Relaxed point defects in AsTeS2 (P1)

Each is one defect in a periodic cell, named by the atoms that it adds and removes. Nearby atoms may have rearranged, and its site needn't be the most stable one. Unless it was free, the lattice is the bulk crystal's, which may come from another functional.

One interstitial Li atom (As12LiS24Te12, charge -2, atomic moments summing to 0.6 μB), loosely relaxed in r2SCAN+rVV10:
49
Lattice="1.1081 -11.8204 -0.385 -6.6301 -5.2028 8.4422 -6.2851 -5.5271 -8.5447" pbc="T T T"
S -6.202 -16.887 -7.389
S -6.842 -10.835 -7.062
Te -6.134 -13.894 -5.213
Te -5.212 -16.79 -5.131
Te -5.473 -10.875 -5.065
Te -6.313 -7.96 -4.864
S -2.16 -14.506 -3.269
Li -3.68 -5.209 -3.241
S -7.186 -13.956 -3.042
S -7.545 -8.01 -2.79
S -3.573 -7.582 -2.688
S -4.799 -11.57 -2.057
S -9.132 -17.14 -2.029
S -9.349 -11.356 -1.665
S -0.918 -5.791 -1.675
As -10.011 -19.156 -1.453
As -5.513 -13.708 -1.529
S -5.627 -5.32 -1.453
As -1.964 -7.819 -1.223
As -6.142 -7.567 -1.05
As -10.178 -13.387 -1.026
As -1.953 -2.305 -1.01
As -2.977 -11.33 -0.678
As -7.489 -16.881 -0.443
As -12.073 -16.42 -0.324
As -12.421 -10.674 -0.18
As -7.653 -11.132 -0.132
S -2.585 -13.491 -0.039
S -11.648 -18.655 0.079
As -3.838 -5.126 0.088
S -6.936 -13.286 0.199
S -7.956 -7.234 0.335
S -11.906 -12.832 0.399
S -3.33 -7.218 0.648
S -4.277 -10.689 1.111
S -8.933 -16.717 1.242
S -9.145 -11.164 1.559
S -5.391 -4.784 1.703
Te -7.203 -16.542 2.968
Te -3.128 -11.164 3.168
Te -4.18 -13.762 3.379
Te -7.865 -10.907 3.593
Te -8.291 -7.998 3.734
Te -4.167 -7.871 3.704
Te -4.116 -5.048 3.741
Te -8.592 -14.449 4.3
S -5.343 -13.659 5.476
S -5.341 -8.149 5.794
S -6.647 -17.295 6.398

One interstitial Al atom (AlAs12S24Te12, charge +3), loosely relaxed in r2SCAN+rVV10:
49
Lattice="1.1081 -11.8204 -0.385 -6.6301 -5.2028 8.4422 -6.2851 -5.5271 -8.5447" pbc="T T T"
As -5.693 -11.403 -8.376
S -5.91 -16.97 -7.137
S -7.041 -11.621 -6.549
Te -5.727 -10.579 -4.839
Te -7.175 -8.194 -4.712
Te -6.087 -5.342 -4.558
Te -4.897 -14.214 -4.276
S -3.517 -7.37 -2.984
S -6.882 -13.945 -2.881
S -2.474 -2.776 -2.825
S -8.178 -8.201 -2.512
Al -3.1 -13.344 -2.447
S -3.439 -11.175 -2.36
S -9.498 -16.853 -2.043
S -9.464 -11.525 -1.828
As -10.305 -19.04 -1.697
S -0.99 -5.837 -1.45
S -5.97 -5.598 -1.454
As -2.054 -7.843 -1.302
As -10.206 -13.518 -0.997
As -1.162 -2.208 -0.979
As -6.136 -14.651 -0.897
As -6.716 -7.628 -0.812
As -7.475 -11.304 -0.705
As -7.99 -16.678 -0.419
S -2.38 -13.622 -0.278
As -2.456 -11.247 -0.31
As -4.145 -5.328 0.007
S -11.654 -18.786 0.105
S -7.473 -18.848 0.075
As -11.973 -10.579 0.14
S -7.317 -13.29 0.442
S -3.555 -7.466 0.388
S -11.554 -12.752 0.689
S -4.311 -10.898 0.925
S -8.483 -10.234 1.067
S -9.251 -16.2 1.397
S -5.586 -5.135 1.74
Te -3.178 -11.349 3.01
Te -7.596 -16.382 3.133
Te -7.369 -10.87 3.115
Te -4.181 -13.888 3.341
Te -8.512 -7.345 3.271
Te -8.884 -13.151 3.5
Te -4.262 -5.378 3.751
Te -4.396 -8.139 3.896
S -5.599 -13.42 5.234
S -5.586 -8.409 5.997
S -6.145 -17.146 6.572

One interstitial Al atom (AlAs12S24Te12, charge +1), loosely relaxed in r2SCAN+rVV10:
49
Lattice="1.1081 -11.8204 -0.385 -6.6301 -5.2028 8.4422 -6.2851 -5.5271 -8.5447" pbc="T T T"
S -5.484 -7.859 -7.889
S -6.135 -11.015 -7.058
S -6.297 -17.302 -7.031
Te -4.73 -11.946 -5.346
Te -6.07 -14.358 -5.158
Te -5.962 -5.668 -4.729
Te -6.152 -8.418 -4.413
S -2.556 -14.014 -3.155
S -7.24 -13.825 -3.12
S -9.009 -16.889 -2.244
S -7.113 -8.24 -2.213
As -9.63 -19.096 -2.077
S -4.948 -11.642 -1.919
S -3.7 -8.549 -1.78
S -10.037 -11.487 -1.71
As -5.633 -13.788 -1.496
S -1.049 -6.477 -1.504
S -5.151 -5.568 -1.391
As -10.631 -13.579 -1.112
As -2.115 -2.223 -1.111
As -7.811 -11.281 -0.974
As -11.968 -16.806 -0.652
As -7.366 -16.763 -0.672
As -3.005 -11.394 -0.749
As -5.509 -7.72 -0.665
As -2.07 -8.093 -0.228
S -11.022 -18.919 -0.065
S -2.67 -13.497 0.031
S -7.298 -13.271 -0.024
S -7.47 -18.865 0.059
As -12.479 -10.852 0.138
As -3.943 -4.917 0.419
S -8.934 -15.997 0.969
S -8.224 -10.177 1.02
S -4.155 -10.533 1.074
S -3.166 -6.904 1.338
Al -9.287 -18.242 1.411
S -5.751 -4.811 1.778
Te -7.074 -11.245 2.826
Te -2.99 -10.905 3.132
Te -7.903 -15.452 3.175
Te -3.489 -13.618 3.321
Te -9.022 -13.018 3.527
Te -9.002 -7.628 3.614
Te -4.759 -8.021 3.802
Te -4.77 -5.224 3.952
S -5.137 -13.44 5.087
S -5.956 -8.48 5.836
S -6.575 -17.241 6.568

One interstitial Al atom (AlAs12S24Te12, charge +2, atomic moments summing to 0.6 μB), loosely relaxed in r2SCAN+rVV10:
49
Lattice="1.1081 -11.8204 -0.385 -6.6301 -5.2028 8.4422 -6.2851 -5.5271 -8.5447" pbc="T T T"
S -5.452 -13.164 -8.099
S -5.389 -16.448 -7.471
Te -3.872 -15.975 -5.633
Te -6.318 -13.77 -4.846
Te -6.173 -10.753 -4.826
Te -6.442 -7.708 -4.842
S -1.895 -14.306 -3.162
S -8.261 -7.522 -3.236
S -3.303 -8.554 -2.845
S -7.053 -14.422 -2.672
As -6.272 -7.638 -2.187
S -4.667 -12.022 -1.987
S -5.818 -5.45 -1.846
S -9.608 -16.998 -1.691
S -8.985 -11.499 -1.73
S -1.357 -5.784 -1.546
As -10.711 -18.977 -1.386
As -5.485 -13.908 -1.057
As -1.944 -7.957 -1.073
As -9.807 -13.478 -0.942
As -1.691 -2.296 -0.9
As -2.847 -11.544 -0.669
As -11.89 -10.731 -0.336
As -7.923 -17.212 -0.208
As -7.35 -11.011 -0.229
As -4.324 -5.395 -0.109
S -8.688 -7.63 0.043
As 0.325 -5.464 0.021
S -2.252 -13.582 0.148
S -3.835 -7.609 0.185
S -11.492 -12.823 0.501
S -6.873 -13.07 0.579
S -4.006 -10.774 1.155
S -8.874 -10.585 1.537
S -5.902 -5.341 1.555
S -1.201 -5.295 1.705
S -9.056 -17.436 1.83
Al -9.491 -8.135 2.038
Te -2.881 -11.488 3.147
Te -7.553 -16.141 3.27
Te -8.978 -13.819 3.38
Te -4.469 -5.324 3.493
Te -4.266 -13.818 3.639
Te -7.812 -10.85 3.732
Te -4.087 -8.063 3.769
Te -7.769 -8.005 4.105
S -5.839 -13.207 5.371
S -5.062 -8.273 5.946
S -6.347 -17.289 6.55

One interstitial Al atom (AlAs12S24Te12, atomic moments summing to 0.6 μB), relaxed in r2SCAN+rVV10:
49
Lattice="1.1081 -11.8204 -0.385 -6.6301 -5.2028 8.4422 -6.2851 -5.5271 -8.5447" pbc="T T T"
S -6.428 -17.138 -7.339
S -6.672 -10.996 -7.053
Te -5.526 -11.286 -4.931
Te -6.281 -5.426 -4.9
Te -6.011 -14.035 -4.841
Te -6.633 -8.19 -4.579
S -2.902 -7.927 -3.15
S -7.418 -13.936 -2.913
S -2.732 -14.23 -2.575
S -7.909 -8.119 -2.548
S -0.132 -12.266 -1.975
S -8.927 -17.163 -1.884
S -5.151 -11.523 -1.839
S -5.632 -5.686 -1.707
S -9.613 -11.151 -1.623
As -1.517 -7.931 -1.4
As -9.667 -19.255 -1.325
As -5.82 -13.636 -1.266
As -10.345 -13.268 -1.213
As -1.868 -2.604 -1.031
As -6.344 -7.726 -0.912
As -3.249 -11.491 -0.435
As -3.753 -5.334 -0.441
As -7.318 -16.796 -0.301
As -11.713 -16.548 -0.155
As -7.88 -10.934 -0.131
As -12.599 -10.712 -0.123
S -11.361 -18.757 0.204
S -3.11 -7.432 0.156
S -7.407 -13.112 0.324
S -11.917 -12.884 0.348
S -3.289 -13.508 0.384
S -7.842 -7.105 0.688
S -4.527 -10.475 1.202
S -8.837 -16.433 1.351
S -5.041 -4.865 1.378
S -9.101 -10.502 1.797
Te -3.966 -13.796 3.227
Te -3.385 -11.071 3.221
Te -7.156 -10.636 3.265
Te -3.645 -5.089 3.313
Te -4.104 -7.819 3.398
Te -7.669 -16.572 3.457
Te -8.565 -19.566 3.567
Te -7.796 -13.654 3.684
Al -7.594 -8.953 5.349
S -5.517 -7.724 5.39
S -4.882 -13.957 5.558
S -6.991 -11.084 6.661

One interstitial Al atom (AlAs12S24Te12, charge -1), loosely relaxed in r2SCAN+rVV10:
49
Lattice="1.1081 -11.8204 -0.385 -6.6301 -5.2028 8.4422 -6.2851 -5.5271 -8.5447" pbc="T T T"
S -5.348 -13.135 -8.074
S -5.309 -16.866 -7.214
Te -6.098 -14.431 -4.965
Te -7.368 -8.588 -4.925
Te -5.597 -6.263 -4.925
Te -6.493 -11.655 -4.775
Te -3.825 -3.674 -4.381
S -3.514 -8.994 -3.249
S -7.206 -14.658 -2.829
S -8.005 -7.962 -2.645
S -3.282 -14.72 -2.543
S -5.482 -11.578 -2.542
S -9.588 -10.906 -2.287
As -1.362 -13.556 -2
As -10.4 -13.116 -1.944
As -1.85 -8.204 -1.886
S -5.577 -5.893 -1.801
As -6.003 -13.438 -1.349
As -6.143 -8.021 -1.333
S -8.884 -17.195 -1.117
As -10.179 -19.042 -0.85
S -1.101 -10.118 -0.864
As -3.633 -5.491 -0.66
As -8.18 -10.757 -0.556
As -3.002 -11.231 -0.353
S -7.905 -12.976 -0.054
As -11.599 -10.503 -0.089
S -3.071 -7.634 -0.056
S -11.668 -12.788 -0.04
As -6.977 -17.342 0.144
S -1.985 -13.186 0.131
As -11.689 -16.03 0.445
S -7.426 -7.679 0.521
S -0.929 -4.589 0.696
S -9.699 -10.327 1.127
S -4.743 -4.914 1.308
S -3.628 -10.627 1.787
S -7.794 -17.64 2.251
Te -3.556 -6.192 2.929
Te -9.092 -13.782 3.045
Te -7.024 -15.548 3.163
Te -2.28 -11.646 3.492
Te -5.184 -8.383 3.463
Te -3.644 -13.998 3.949
Te -8.189 -10.245 4.915
S -6.066 -7.173 5.416
S -5.103 -13.366 5.755
S -5.35 -10.089 6.772
Al -7.252 -8.772 7.007

One interstitial Co atom (As12CoS24Te12, charge +3), loosely relaxed in r2SCAN+rVV10:
49
Lattice="1.1081 -11.8204 -0.385 -6.6301 -5.2028 8.4422 -6.2851 -5.5271 -8.5447" pbc="T T T"
S -6.29 -17.036 -7.071
S -6.506 -11.241 -6.9
Te -4.782 -10.463 -5.394
Te -4.944 -16.673 -5.115
Te -5.79 -13.907 -4.909
Te -6.53 -8.269 -4.566
Co -3.868 -12.492 -4.016
S -2.739 -14.216 -3.062
S -7.265 -13.955 -3.012
S -3.135 -8.097 -2.729
S -7.618 -8.338 -2.48
S -4.837 -11.724 -2.137
S -8.845 -17.119 -1.948
S -0.152 -11.841 -1.898
S -9.772 -11.298 -1.68
S -0.627 -6.129 -1.622
As -9.631 -19.252 -1.542
S -5.521 -5.719 -1.523
As -5.771 -13.79 -1.313
As -10.551 -13.381 -1.123
As -1.574 -8.12 -1.053
As -2.056 -2.102 -1.071
As -6.202 -7.733 -0.746
As -3.172 -11.314 -0.529
As -7.217 -16.855 -0.381
As -7.868 -11.067 -0.445
As -11.796 -16.697 -0.308
As -3.713 -5.37 -0.132
S -2.584 -13.468 0.048
As -12.533 -10.627 0.027
S -11.21 -18.889 0.099
S -7.334 -13.19 0.188
S -12.173 -12.835 0.432
S -3.107 -7.479 0.511
S -7.94 -7.152 0.667
S -4.684 -10.952 1.1
S -8.761 -16.246 1.281
S -9.056 -10.493 1.439
S -5.085 -4.911 1.601
Te -8.97 -19.239 2.987
Te -3.312 -11.152 3.084
Te -7.603 -10.81 3.306
Te -3.601 -13.884 3.398
Te -7.958 -16.664 3.545
Te -3.849 -5.311 3.623
Te -8.521 -13.406 3.666
Te -4.448 -8.024 3.75
S -4.934 -13.809 5.396
S -5.787 -8.072 5.74

One interstitial Co atom (As12CoS24Te12, charge +1, atomic moments summing to 1.9 μB), loosely relaxed in r2SCAN+rVV10:
49
Lattice="1.1081 -11.8204 -0.385 -6.6301 -5.2028 8.4422 -6.2851 -5.5271 -8.5447" pbc="T T T"
S -6.129 -16.738 -7.376
S -6.736 -10.795 -7.114
Te -5.322 -11.249 -5.189
Te -5.924 -13.97 -5.035
Te -5.963 -5.338 -5
Te -6.625 -8.003 -4.674
S -2.649 -14.325 -3.022
S -7.122 -13.916 -2.93
S -3.118 -8.321 -2.736
S -7.878 -7.9 -2.629
S -0.299 -11.995 -2.006
S -8.981 -17.081 -1.87
S -4.812 -11.611 -1.845
S -9.561 -11.289 -1.796
S -0.77 -6.076 -1.733
S -5.503 -5.675 -1.627
As -9.749 -19.169 -1.308
As -5.597 -13.682 -1.255
As -10.405 -13.336 -1.189
As -1.59 -8.112 -1.053
As -6.297 -7.719 -0.99
As -2.158 -2.262 -1.005
As -7.249 -16.829 -0.399
As -11.979 -16.445 -0.395
As -7.803 -11.041 -0.352
As -3.11 -11.34 -0.338
As -12.512 -10.63 -0.32
As -3.745 -5.393 -0.184
S -2.579 -13.511 0.201
S -7.273 -13.176 0.24
S -11.326 -18.605 0.314
S -12.031 -12.749 0.323
S -3.218 -7.535 0.438
S -7.878 -7.14 0.589
S -8.707 -16.355 1.34
S -4.551 -10.957 1.366
S -9.214 -10.588 1.381
S -5.116 -4.917 1.557
Co -10.109 -18 2.194
Te -3.243 -11.221 3.37
Te -7.958 -10.825 3.41
Te -7.493 -16.62 3.459
Te -3.818 -5.31 3.546
Te -3.747 -13.946 3.609
Te -8.533 -13.556 3.636
Te -4.327 -8.043 3.661
Te -9.225 -7.595 3.686
S -5.053 -13.849 5.63
S -5.642 -8.033 5.674

One interstitial Co atom (As12CoS24Te12, charge -1), loosely relaxed in r2SCAN+rVV10:
49
Lattice="1.1081 -11.8204 -0.385 -6.6301 -5.2028 8.4422 -6.2851 -5.5271 -8.5447" pbc="T T T"
S -5.717 -16.77 -7.184
S -6.989 -11.283 -7.049
Te -4.812 -4.751 -5.236
Te -5.735 -10.742 -5.048
Te -6.611 -8.062 -4.978
Te -5.766 -14.085 -4.916
Co -3.435 -14.584 -4.504
S -3.074 -8.311 -2.966
S -7.921 -8.052 -2.948
S -6.749 -14.204 -2.68
S -3.332 -14.392 -2.456
S -9.471 -11.356 -1.902
S -5.656 -5.754 -1.868
S -8.988 -17.181 -1.84
S -0.341 -11.839 -1.839
S -0.789 -6.015 -1.762
S -4.846 -11.47 -1.697
As -9.843 -19.233 -1.295
As -10.309 -13.4 -1.347
As -6.321 -7.867 -1.326
As -1.655 -8.07 -1.207
As -5.274 -13.636 -1.088
As -2.38 -2.101 -1.006
As -3.882 -5.407 -0.48
As -7.216 -17.044 -0.366
As -12.072 -16.527 -0.267
As -7.833 -11.137 -0.317
As -12.45 -10.723 -0.284
As -3.171 -11.073 -0.166
S -11.503 -18.686 0.174
S -11.955 -12.924 0.195
S -3.406 -7.546 0.198
S -7.5 -13.171 0.336
S -7.779 -7.411 0.373
S -2.491 -13.134 0.483
S -5.179 -4.786 1.319
S -8.656 -16.816 1.381
S -9.402 -10.426 1.358
S -4.704 -10.76 1.476
Te -8.019 -10.771 3.302
Te -3.852 -5.161 3.289
Te -7.397 -16.814 3.439
Te -8.397 -13.558 3.444
Te -3.851 -13.82 3.497
Te -3.435 -11.063 3.502
Te -4.415 -7.879 3.492
Te -8.72 -7.76 4.257
S -5.076 -13.924 5.563
S -5.621 -7.885 5.571

One interstitial Co atom (As12CoS24Te12, atomic moments summing to 1 μB), loosely relaxed in r2SCAN+rVV10:
49
Lattice="1.1081 -11.8204 -0.385 -6.6301 -5.2028 8.4422 -6.2851 -5.5271 -8.5447" pbc="T T T"
S -6.257 -16.701 -7.261
S -6.274 -10.515 -7.112
Te -5.223 -11.344 -5.145
Te -6.226 -13.944 -4.923
Te -6.077 -5.269 -4.869
Te -6.372 -8.002 -4.665
S -2.596 -14.225 -3.041
S -7.373 -13.737 -2.821
S -7.65 -8.131 -2.633
S -3.237 -8.464 -2.535
S -8.701 -17.28 -2.163
S -0.242 -11.892 -1.996
S -4.939 -11.59 -1.814
S -0.976 -6.019 -1.683
As -9.541 -19.393 -1.61
S -9.597 -11.239 -1.596
S -5.467 -5.699 -1.528
As -5.727 -13.658 -1.233
As -1.616 -8.045 -0.951
As -2.127 -2.153 -1.021
As -10.431 -13.253 -0.904
As -6.221 -7.764 -0.888
As -7.292 -16.896 -0.445
As -3.161 -11.313 -0.418
S -11.255 -18.687 -0.189
As -12.577 -10.483 -0.187
As -7.84 -10.981 -0.127
As -3.759 -5.347 -0.021
S -2.64 -13.48 0.143
S -7.239 -13.122 0.393
S -12.137 -12.604 0.471
S -3.167 -7.441 0.627
S -7.925 -7.217 0.581
Co -11.054 -16.669 0.858
S -8.934 -16.245 1.07
S -4.518 -10.802 1.328
S -9.281 -10.658 1.577
S -5.209 -5.005 1.694
Te -7.616 -16.754 3.135
Te -3.608 -13.9 3.259
Te -3.168 -11.156 3.283
Te -8.122 -10.905 3.703
Te -9.117 -7.677 3.714
Te -3.889 -5.285 3.688
Te -8.605 -13.654 3.88
Te -4.357 -8.034 3.867
S -4.843 -13.992 5.32
S -5.621 -8.071 5.907
As -5.245 -11.2 7.149

One interstitial Co atom (As12CoS24Te12, charge +2, atomic moments summing to 2.7 μB), loosely relaxed in r2SCAN+rVV10:
49
Lattice="1.1081 -11.8204 -0.385 -6.6301 -5.2028 8.4422 -6.2851 -5.5271 -8.5447" pbc="T T T"
As -5.796 -11.243 -8.479
S -5.214 -13.45 -8.379
S -5.939 -16.87 -7.252
S -7.175 -11.316 -6.659
Te -4.701 -16.63 -5.228
Te -4.972 -13.844 -5.031
Te -5.805 -10.223 -4.997
Te -7.214 -7.894 -4.642
Co -2.977 -12.9 -3.637
S -6.63 -13.795 -3.233
S -3.555 -7.414 -3.08
S -2.89 -2.898 -2.657
S -8.265 -8.163 -2.49
S -4.156 -11.832 -2.004
S -9.457 -16.833 -1.851
S -9.458 -11.558 -1.859
As -10.348 -18.957 -1.613
S -1.106 -5.776 -1.549
S -6.108 -5.615 -1.456
As -5.279 -13.866 -1.438
As -2.108 -7.809 -1.354
As -10.195 -13.514 -0.969
As -7.433 -11.219 -0.852
As -6.837 -7.639 -0.754
As -1.49 -2.409 -0.831
As -2.491 -11.553 -0.396
As -7.85 -16.71 -0.263
As -12.143 -10.606 -0.091
As -4.313 -5.331 -0.029
S -6.852 -13.223 0.05
S -7.56 -18.93 0.175
S -2.151 -13.73 0.164
S -3.626 -7.473 0.306
S -11.651 -12.696 0.619
S -8.349 -10.306 1.062
S -4 -10.912 1.157
S -9.307 -16.385 1.514
S -5.694 -5.237 1.765
Te -7.24 -11.1 3.041
Te -2.912 -11.453 3.231
Te -7.878 -16.669 3.446
Te -8.914 -13.261 3.428
Te -4.071 -13.927 3.454
Te -8.622 -7.687 3.52
Te -4.285 -5.472 3.713
Te -4.29 -8.25 3.874
S -5.575 -13.354 5.247
S -5.47 -8.457 5.95
S -6.353 -17.4 6.479

One interstitial Co atom (As12CoS24Te12, charge -2, atomic moments summing to 1 μB), loosely relaxed in r2SCAN+rVV10:
49
Lattice="1.1081 -11.8204 -0.385 -6.6301 -5.2028 8.4422 -6.2851 -5.5271 -8.5447" pbc="T T T"
S -5.712 -13.425 -8.328
S -5.394 -16.497 -7.606
Te -5.341 -13.694 -5.058
Te -5.816 -10.284 -5.08
Te -6.601 -7.561 -5.093
Co -3.039 -14.373 -4.662
S -7.981 -7.477 -3.11
S -3.735 -7.382 -3.124
S -6.248 -13.809 -2.762
S -2.99 -14.548 -2.526
S -3.855 -11.285 -1.874
S -9.769 -17.198 -1.846
S -1.288 -5.716 -1.672
S -9.138 -11.83 -1.537
As -2.27 -7.791 -1.505
S -5.898 -5.361 -1.395
As -10.636 -19.239 -1.261
As -4.645 -13.378 -1.313
As -6.609 -7.522 -1.298
As -10.199 -13.713 -0.949
As -2.143 -2.375 -0.899
As -12.293 -10.859 -0.572
As -7.914 -16.986 -0.5
As -7.17 -12.126 -0.219
As -2.425 -11.148 -0.102
As 0.334 -5.651 -0.073
S -8.383 -7.324 0.106
As -4.213 -5.301 0.135
S -11.945 -12.95 0.332
S -3.652 -7.503 0.322
S -2.07 -13.345 0.537
S -7.518 -13.902 0.971
S -7.755 -10.4 1.198
S -9.32 -17.03 1.287
S -4.133 -10.872 1.362
S -1.061 -5.459 1.719
S -5.61 -5.214 1.938
Te -10.712 -9.197 2.186
Te -8.078 -17.239 3.339
Te -9.065 -13.358 3.251
Te -7.264 -11.274 3.368
Te -3.183 -11.429 3.508
Te -4.24 -14.004 3.561
Te -8.324 -8.129 3.722
Te -4.049 -8.174 3.82
Te -4.114 -5.382 3.842
S -5.736 -13.79 5.429
S -5.357 -8.375 5.811
S -6.865 -17.432 6.339

One interstitial Co atom (As12CoS24Te12, charge -3), loosely relaxed in r2SCAN+rVV10:
49
Lattice="1.1081 -11.8204 -0.385 -6.6301 -5.2028 8.4422 -6.2851 -5.5271 -8.5447" pbc="T T T"
As -5.74 -11.076 -8.537
S -5.308 -13.252 -8.115
S -4.904 -16.387 -7.473
S -7.201 -10.946 -6.777
Te -4.936 -5.551 -5.182
Te -6.686 -7.731 -4.989
Te -5.655 -10.989 -4.896
Te -5.093 -13.72 -4.817
S -3.176 -8.07 -3.194
S -8.021 -7.194 -3.042
S -6.307 -14.269 -2.844
S -9.283 -12.393 -2.641
S -3.382 -3.132 -1.886
S -9.353 -17.083 -1.736
As -10.699 -13.837 -1.667
S -0.94 -5.726 -1.708
S -5.522 -5.555 -1.674
S -0.301 -12.194 -1.538
S -4.304 -11.766 -1.545
As -6.542 -7.575 -1.356
As -1.885 -8.053 -1.315
As -10.211 -19.12 -1.064
As -7.768 -11.411 -1.067
As -5.135 -13.791 -0.922
As -12.096 -10.798 -0.655
As -1.694 -2.583 -0.607
As -7.53 -16.816 -0.354
As -3.911 -5.362 -0.083
S -7.11 -13.332 0.142
S -11.565 -12.842 0.193
S -3.481 -7.737 0.181
As -2.992 -11.335 0.337
S -9.008 -10.375 0.283
S -8.003 -7.152 0.331
S -2.556 -13.32 1.214
S -8.977 -16.732 1.407
S -5.383 -4.793 1.534
S -4.858 -10.799 1.583
Te -5.209 -7.97 3.273
Te -7.724 -16.29 3.416
Te -3.923 -13.785 3.473
Te -8.169 -13.524 3.476
Te -7.483 -10.151 3.497
Te -9.243 -8.127 3.596
Te -4.205 -5.318 3.629
Te -3.884 -10.999 3.796
S -6.274 -7.704 5.513
Co -8.041 -8.932 5.716
S -5.242 -14.045 5.753
